Relaxed surfaces of NaSn2N9Lu6 (P-31m)

Miller indices refer to the conventional cell with roughly a = 5.8 Å, c = 8.0 Å. A slab's termination, or an adsorbate's site, needn't be the most stable one. Unless it was free, the lattice is the bulk crystal's, which may come from another functional.

A (2-1-12) slab (30 Lu, 45 N, 5 Na and 10 Sn atoms), relaxed in r2SCAN+rVV10:
90
Lattice="9.8594 0 0 0 9.9874 0 0 0 24.7551" pbc="T T F"
Na 4.783 4.994 7.443
N 3.313 0 7.561
Lu 8.077 1.662 7.716
N 6.466 3.204 7.715
N 9.741 3.327 7.744
Lu 1.55 4.994 7.697
Lu 8.013 4.994 7.686
N 9.741 6.66 7.744
N 6.466 6.783 7.715
Lu 8.077 8.325 7.716
N 6.358 0 7.752
N 9.759 0 7.767
Lu 1.527 1.641 7.778
Sn 4.776 1.683 7.825
N 3.147 3.202 7.842
N 3.147 6.785 7.842
Lu 1.527 8.346 7.778
Sn 4.776 8.305 7.825
N 1.557 4.994 9.9
Lu 6.355 0 10.042
Lu 9.73 0 10.036
N 4.776 1.743 10.029
N 8.046 1.659 10.016
Sn 3.11 3.345 10.041
Lu 6.346 3.362 9.986
N 8.036 4.994 9.97
Sn 3.11 6.643 10.041
Lu 6.346 6.625 9.986
N 4.776 8.245 10.029
N 8.046 8.328 10.016
Na 3.11 0 10.06
N 1.459 1.765 10.076
Lu 9.703 3.35 10.059
Lu 9.703 6.638 10.059
N 1.459 8.223 10.076
N 4.648 4.994 10.155
N 9.751 0 12.299
N 3.069 3.223 12.32
N 3.069 6.765 12.32
N 6.358 0 12.378
Sn 1.428 1.657 12.378
Lu 4.696 1.65 12.354
Lu 8.02 1.65 12.401
N 9.647 3.223 12.435
N 6.358 3.339 12.378
Na 1.428 4.994 12.378
Lu 4.684 4.994 12.392
Lu 8.032 4.994 12.363
N 6.358 6.649 12.378
N 9.647 6.765 12.435
Sn 1.428 8.33 12.378
Lu 4.696 8.337 12.354
Lu 8.02 8.337 12.401
N 2.965 0 12.456
N 8.068 4.994 14.6
Lu 2.986 0 14.719
Lu 6.362 0 14.713
Na 9.607 0 14.696
N 4.67 1.659 14.739
N 7.94 1.743 14.726
N 1.398 1.765 14.679
Lu 3.013 3.35 14.696
Sn 9.606 3.345 14.714
Lu 3.013 6.638 14.696
Sn 9.606 6.643 14.714
N 1.398 8.223 14.679
N 7.94 8.245 14.726
N 4.67 8.328 14.739
Lu 6.37 3.362 14.769
N 4.68 4.994 14.785
Lu 6.37 6.625 14.769
N 1.3 4.994 14.855
Sn 7.94 1.683 16.93
N 9.569 3.202 16.913
N 9.569 6.785 16.913
Sn 7.94 8.305 16.93
N 2.958 0 16.988
N 6.359 0 17.003
Lu 1.33 1.641 16.977
Lu 4.64 1.662 17.039
N 6.25 3.204 17.04
N 2.975 3.327 17.011
N 2.975 6.66 17.011
N 6.25 6.783 17.04
Lu 1.33 8.346 16.977
Lu 4.64 8.325 17.039
Lu 1.307 4.994 17.058
Lu 4.703 4.994 17.069
N 9.403 0 17.194
Na 7.933 4.994 17.312
